Relaxed surfaces of LiMg5Ti12O30 (Amm2)

Miller indices refer to the conventional cell with roughly a = 10.0 Å, b = 11.2 Å, c = 9.7 Å. A slab's termination, or an adsorbate's site, needn't be the most stable one. Unless it was free, the lattice is the bulk crystal's, which may come from another functional.

A (010) slab (2 Li, 10 Mg, 60 O and 24 Ti atoms, net moment 2 μB), relaxed in r2SCAN:
96
Lattice="9.7536 0 0 0 10.0006 0 0 0 24.0345" pbc="T T F"
O 9.41 3.723 7.109
O 9.41 6.278 7.109
O 7.744 0 7.176
O 0.363 1.472 7.193
O 0.363 8.529 7.193
O 2.852 1.923 7.349
O 6.906 3.073 7.338
O 2.117 5 7.287
O 6.906 6.928 7.338
O 2.852 8.078 7.349
Mg 1.759 0 7.428
Mg 7.879 5 7.386
Ti 8.309 1.755 7.497
Ti 1.436 3.217 7.488
Ti 1.436 6.783 7.488
Ti 8.309 8.246 7.497
O 5.328 1.377 9.095
Ti 3.594 1.832 9.106
Ti 6.18 3.129 9.102
O 4.422 3.626 9.116
O 4.422 6.374 9.116
Ti 6.18 6.871 9.102
Ti 3.594 8.168 9.106
O 5.328 8.624 9.095
O 2.729 0 9.191
O 6.986 5 9.189
O 8.043 1.833 9.262
O 1.721 3.234 9.264
Mg 3 5 9.287
O 1.721 6.767 9.264
O 8.043 8.168 9.262
Li 6.654 0 9.38
Mg 1.912 0 11.03
O 3.057 1.925 11.019
O 6.7 3.074 11.02
Mg 7.846 5 11.026
O 6.7 6.927 11.02
O 3.057 8.076 11.019
O 0.466 1.373 11.136
O 0.466 8.627 11.136
O 7.696 0 11.19
Ti 8.461 1.791 11.182
Ti 1.276 3.181 11.2
O 9.297 3.631 11.171
O 2.124 5 11.162
O 9.297 6.369 11.171
Ti 1.276 6.82 11.2
Ti 8.461 8.21 11.182
O 2.819 0 12.844
Ti 6.153 3.181 12.834
Ti 6.153 6.82 12.834
O 5.343 1.373 12.898
Ti 3.585 1.791 12.852
O 4.42 3.631 12.864
O 7.001 5 12.872
O 4.42 6.369 12.864
Ti 3.585 8.21 12.852
O 5.343 8.627 12.898
Mg 6.789 0 13.004
O 7.934 1.925 13.016
O 1.823 3.074 13.014
Mg 2.969 5 13.009
O 1.823 6.927 13.014
O 7.934 8.076 13.016
Li 1.777 0 14.655
Mg 7.877 5 14.747
O 7.606 0 14.844
O 3.166 1.833 14.773
O 6.598 3.234 14.77
O 2.109 5 14.845
O 6.598 6.767 14.77
O 3.166 8.168 14.773
O 0.451 1.377 14.94
Ti 8.471 1.832 14.928
Ti 1.303 3.129 14.933
O 9.299 3.626 14.919
O 9.299 6.374 14.919
Ti 1.303 6.871 14.933
Ti 8.471 8.168 14.928
O 0.451 8.624 14.94
Ti 3.432 1.755 16.537
Ti 6.313 3.217 16.546
Ti 6.313 6.783 16.546
Ti 3.432 8.246 16.537
Mg 6.636 0 16.606
Mg 3.002 5 16.648
O 7.728 1.923 16.686
O 2.029 3.073 16.697
O 6.994 5 16.747
O 2.029 6.928 16.697
O 7.728 8.078 16.686
O 5.24 1.472 16.842
O 5.24 8.529 16.842
O 2.868 0 16.858
O 4.533 3.723 16.925
O 4.533 6.278 16.925

A (031) slab (3 Li, 15 Mg, 90 O and 36 Ti atoms, net moment 2.4 μB), relaxed in r2SCAN with the first 48 atoms held:
144
Lattice="10.0006 0 0 0 15.6606 0 0 0 23.8579" pbc="T T F"
O 3.132 0.305 10.829
O 6.868 0.305 10.829
O 3.114 5.511 10.831
O 6.887 5.511 10.831
O 3.114 10.734 10.837
O 6.887 10.734 10.837
Mg 5 4.445 11.228
O 0 4.578 11.204
O 0 9.789 11.181
Mg 5 14.895 11.238
O 0 15.08 11.167
Mg 5 9.674 11.251
Ti 1.821 3.858 11.457
Ti 8.179 3.858 11.457
Ti 1.821 9.084 11.472
Ti 8.179 9.084 11.472
Ti 1.818 14.287 11.47
Ti 8.182 14.287 11.47
O 3.632 3.083 11.769
O 6.369 3.083 11.769
O 3.632 8.298 11.756
O 6.369 8.298 11.756
O 3.634 13.532 11.758
O 6.367 13.532 11.758
O 1.374 2.227 12.087
O 8.627 2.227 12.087
O 1.374 7.448 12.09
O 8.627 7.448 12.09
O 1.38 12.677 12.085
O 8.621 12.677 12.085
Ti 3.173 1.449 12.387
Ti 6.827 1.449 12.387
Ti 3.173 6.668 12.384
Ti 6.827 6.668 12.384
Ti 3.153 11.906 12.379
Ti 6.847 11.906 12.379
Mg 0 0.883 12.588
Mg 0 6.112 12.612
Li 0 11.413 12.567
O 5 0.686 12.686
O 5 5.9 12.67
O 5 11.135 12.673
O 1.866 5.018 13.012
O 8.135 5.018 13.012
O 1.899 10.204 13.029
O 8.101 10.204 13.029
O 1.866 15.461 13.019
O 8.135 15.461 13.019
O 3.044 4.021 7.404
O 6.956 4.021 7.404
O 3.087 9.242 7.414
O 6.913 9.242 7.414
O 3.064 14.456 7.405
O 6.936 14.456 7.405
O 0 2.986 7.488
O 0 8.385 7.603
O 0 13.602 7.608
Mg 5 3.088 7.803
Mg 5 8.297 7.807
Mg 5 13.529 7.806
O 3.616 1.657 8.019
O 6.385 1.657 8.019
O 3.617 6.869 8.021
O 6.384 6.869 8.021
O 3.623 12.102 8.048
O 6.378 12.102 8.048
Ti 1.811 13.081 8.049
Ti 8.189 13.081 8.049
Ti 1.768 2.641 8.053
Ti 8.233 2.641 8.053
Ti 1.802 7.841 8.058
Ti 8.199 7.841 8.058
O 1.404 0.896 8.64
O 8.597 0.896 8.64
O 1.401 6.16 8.641
O 8.6 6.16 8.641
O 1.398 11.342 8.585
O 8.603 11.342 8.585
Ti 3.161 0.096 8.788
Ti 6.839 0.096 8.788
Ti 3.127 5.294 8.788
Ti 6.873 5.294 8.788
Ti 3.164 10.517 8.79
Ti 6.837 10.517 8.79
Mg 0 10.05 9.102
Mg 0 15.261 9.123
O 5 4.563 9.176
Li 0 5.012 9.243
O 5 9.776 9.2
O 5 15.001 9.184
O 1.799 8.879 9.549
O 8.202 8.879 9.549
O 1.815 3.625 9.555
O 8.186 3.625 9.555
O 1.799 14.068 9.554
O 8.202 14.068 9.554
O 3.187 1.672 14.293
O 6.813 1.672 14.293
O 3.209 6.909 14.29
O 6.792 6.909 14.29
O 3.188 12.102 14.296
O 6.813 12.102 14.296
Mg 5 0.487 14.728
O 0 0.698 14.699
Mg 5 5.724 14.719
O 0 5.965 14.665
Mg 5 10.923 14.717
O 0 11.144 14.684
Ti 1.83 0.029 15.101
Ti 8.171 0.029 15.101
Ti 1.836 5.194 15.069
Ti 8.164 5.194 15.069
Ti 1.822 10.438 15.052
Ti 8.179 10.438 15.052
O 3.614 4.421 15.219
O 6.387 4.421 15.219
O 3.6 9.627 15.249
O 6.401 9.627 15.249
O 3.606 14.823 15.198
O 6.394 14.823 15.198
Ti 3.189 2.681 15.79
Ti 6.812 2.681 15.79
O 1.413 3.629 15.81
O 8.588 3.629 15.81
Ti 3.188 7.887 15.801
Ti 6.813 7.887 15.801
O 1.381 8.856 15.812
O 8.62 8.856 15.812
Ti 3.19 13.121 15.787
Ti 6.811 13.121 15.787
O 1.399 14.094 15.861
O 8.602 14.094 15.861
Li 0 2.334 16.063
Mg 0 7.43 16.051
Mg 0 12.682 16.057
O 5 2.165 16.223
O 5 7.374 16.244
O 5 12.597 16.236
O 1.94 6.503 16.444
O 8.061 6.503 16.444
O 1.912 11.72 16.433
O 8.088 11.72 16.433
O 2.067 1.236 16.478
O 7.933 1.236 16.478

A (100) slab (2 Li, 10 Mg, 60 O and 24 Ti atoms, net moment 1.6 μB), relaxed in r2SCAN with the first 48 atoms held:
96
Lattice="7.4153 0 0 -1.0007 7.3475 0 0 0 33.3274" pbc="T T F"
O 4.317 2.103 12.345
O 1.501 4.561 12.345
O 6.109 6.997 12.343
Ti 0.839 0.961 12.823
Ti 5.462 3.422 12.804
O 4.395 5.034 12.844
Ti 2.654 5.874 12.804
O 2.597 0.149 12.863
O -0.203 2.593 12.863
O 2.037 2.333 14.078
O 6.625 4.751 14.111
O 3.814 7.205 14.111
Ti 3.756 1.483 14.155
Ti 0.963 3.922 14.155
Ti 5.577 6.388 14.158
O 0.295 0.338 14.597
O 4.911 2.797 14.603
O 2.108 5.244 14.603
O 3.27 0.895 15.977
Li 1.186 1.358 15.977
O 0.446 3.361 15.977
Mg 5.846 3.884 15.977
O 5.019 5.749 15.977
Mg 3.06 6.316 15.977
O 0.295 0.338 17.356
O 4.911 2.797 17.351
O 2.108 5.244 17.351
Ti 3.756 1.483 17.798
Ti 0.963 3.922 17.798
O 6.625 4.751 17.843
Ti 5.577 6.388 17.795
O 3.814 7.205 17.843
O 2.037 2.333 17.876
O 2.597 0.149 19.09
Ti 0.839 0.961 19.13
O -0.203 2.593 19.09
O 4.395 5.034 19.109
Ti 5.462 3.422 19.15
Ti 2.654 5.874 19.15
O 4.317 2.103 19.609
O 1.501 4.561 19.609
O 6.109 6.997 19.611
Mg 3.339 1.012 20.977
O 1.381 1.582 20.977
Mg 0.552 3.445 20.977
O 6.006 4.035 20.977
Mg 5.149 5.898 20.977
O 3.187 6.495 20.977
O 0.279 0.32 7.376
O 4.888 2.769 7.374
O 2.084 5.217 7.374
O 2.038 2.334 7.87
O 6.648 4.784 7.867
O 3.843 7.233 7.867
Ti 3.808 1.532 8.028
Ti 1.004 3.98 8.028
Ti 5.616 6.433 8.025
Ti 0.903 1.034 9.04
Ti 5.513 3.483 9.026
Ti 2.708 5.933 9.026
O 2.605 0.15 9.112
O -0.203 2.601 9.112
O 4.409 5.05 9.118
O 4.328 2.128 9.662
O 1.525 4.575 9.662
O 6.133 7.025 9.664
Mg 3.329 0.988 11.023
O 1.384 1.585 10.963
Mg 0.53 3.432 11.023
O 6.001 4.035 10.969
Mg 5.132 5.879 11.018
O 3.188 6.491 10.969
O 4.33 2.093 22.326
O 1.49 4.573 22.326
O 6.116 7.006 22.339
Ti 0.839 0.961 22.828
Ti 5.436 3.396 22.791
O 4.365 5 22.817
Ti 2.631 5.844 22.791
O 2.583 0.128 22.862
O -0.222 2.577 22.862
O 2.032 2.327 24.011
O 6.622 4.782 24.013
O 3.845 7.207 24.013
Ti 3.706 1.444 24.233
Ti 0.931 3.867 24.233
Ti 5.577 6.388 24.18
O 0.305 0.35 24.643
O 4.882 2.793 24.657
O 2.109 5.214 24.657
Li 1.335 1.529 25.764
Mg 5.916 3.99 25.761
Mg 3.156 6.4 25.761
O 3.216 0.763 25.855
O 0.322 3.289 25.855
O 4.961 5.683 25.884

A (101) slab (3 Li, 15 Mg, 90 O and 36 Ti atoms, net moment 3 μB), relaxed in r2SCAN with the first 60 atoms held:
144
Lattice="11.1721 0 0 0 13.9694 0 0 0 25.1614" pbc="T T F"
Ti 1.864 11.933 10.49
Ti 5.586 11.931 10.463
Ti 9.308 11.933 10.49
O 1.866 9.764 10.841
O 9.306 9.764 10.841
O 0 11.546 10.829
O 3.728 11.523 10.826
O 7.444 11.523 10.826
O 5.586 9.762 10.892
Ti 0 9.351 11.197
Ti 3.732 9.363 11.189
Ti 7.44 9.363 11.189
O 1.869 1.471 11.471
O 5.586 1.478 11.461
O 9.303 1.471 11.471
O 0 3.638 11.731
O 3.72 3.688 11.727
O 7.452 3.688 11.727
Ti 5.586 3.342 12.15
Ti 1.854 3.35 12.137
Ti 9.318 3.35 12.137
Li 0 5.9 12.131
O 0 7.833 12.125
O 3.726 7.822 12.128
O 7.447 7.822 12.128
Mg 3.737 5.837 12.196
Mg 7.435 5.837 12.196
O 5.586 12.678 12.343
O 1.871 12.669 12.352
O 9.301 12.669 12.352
O 5.586 5.236 12.812
O 1.874 5.187 12.862
O 9.298 5.187 12.862
Ti 1.864 0.58 13.041
Ti 5.586 0.606 13.042
Ti 9.308 0.58 13.041
O 0 10.086 13.044
Mg 0 12.083 12.953
Mg 3.736 12.079 12.957
Mg 7.436 12.079 12.957
O 3.717 10.076 13.051
O 7.455 10.076 13.051
O 0 0.251 13.437
O 3.728 0.254 13.46
O 7.444 0.254 13.46
O 1.861 2.45 13.701
O 9.312 2.45 13.701
O 5.586 2.453 13.69
Ti 0 8.526 13.955
Ti 3.722 8.528 13.981
Ti 7.45 8.528 13.981
O 3.72 6.359 14.333
O 7.452 6.359 14.333
O 1.858 8.117 14.317
O 5.586 8.141 14.32
O 9.314 8.117 14.317
O 0 6.357 14.383
Ti 5.586 5.946 14.689
Ti 1.854 5.958 14.68
Ti 9.318 5.958 14.68
O 0 12.782 7.187
O 3.711 12.799 7.191
O 7.461 12.799 7.191
Ti 1.865 12.606 7.719
Ti 5.586 12.631 7.731
Ti 9.307 12.606 7.719
O 0 4.882 7.97
O 3.787 4.951 7.98
O 7.385 4.951 7.98
O 5.586 7.003 8.229
O 1.843 7.166 8.197
O 9.329 7.166 8.197
Ti 0 6.588 8.646
O 1.872 11.066 8.566
O 5.586 11.132 8.615
O 9.3 11.066 8.566
Ti 3.615 6.647 8.698
Ti 7.557 6.647 8.698
Mg 1.871 9.054 8.891
Mg 9.301 9.054 8.891
O 0 2.106 9.022
O 3.727 2.123 9.002
O 7.445 2.123 9.002
Li 5.586 9.187 8.998
O 3.759 8.608 9.393
O 7.413 8.608 9.393
O 0 8.701 9.375
O 1.865 13.441 9.377
O 9.307 13.441 9.377
O 5.586 13.481 9.374
Mg 1.859 1.602 9.504
Mg 5.586 1.605 9.497
Mg 9.313 1.602 9.504
Ti 0 3.91 9.528
Ti 3.727 3.909 9.503
Ti 7.445 3.909 9.503
O 1.869 3.682 10.011
O 5.586 3.727 10.014
O 9.303 3.682 10.011
O 0 5.884 10.22
O 3.589 5.881 10.26
O 7.583 5.881 10.26
O 3.719 11.997 14.957
O 7.453 11.997 14.957
O 0 12.06 14.968
O 1.896 0.224 15.248
O 9.276 0.224 15.248
O 5.586 0.308 15.303
Li 5.586 2.396 15.521
Mg 1.724 2.489 15.623
Mg 9.448 2.489 15.623
Ti 3.778 13.849 15.689
Ti 7.394 13.849 15.689
Ti 0 0.005 15.767
O 5.586 4.46 15.809
O 3.719 9.223 15.817
O 7.454 9.223 15.817
O 0 9.27 15.799
O 1.838 4.484 15.863
O 9.334 4.484 15.863
O 3.384 1.671 16.237
O 7.788 1.671 16.237
O 0 1.805 16.196
Mg 1.849 8.836 16.281
Mg 5.586 8.803 16.285
Mg 9.324 8.836 16.281
Ti 0 11.246 16.54
O 5.586 6.828 16.625
Ti 3.728 11.195 16.556
Ti 7.444 11.195 16.556
O 1.879 6.877 16.691
O 9.293 6.877 16.691
O 1.865 10.739 16.978
O 5.586 10.685 16.988
O 9.307 10.739 16.978
O 3.795 12.908 17.233
O 7.377 12.908 17.233
O 0 12.971 17.257
Ti 1.863 5.34 17.509
Ti 5.586 5.279 17.458
Ti 9.309 5.34 17.509
O 3.731 5.11 18.017
O 7.442 5.11 18.017
O 0 5.15 18.048
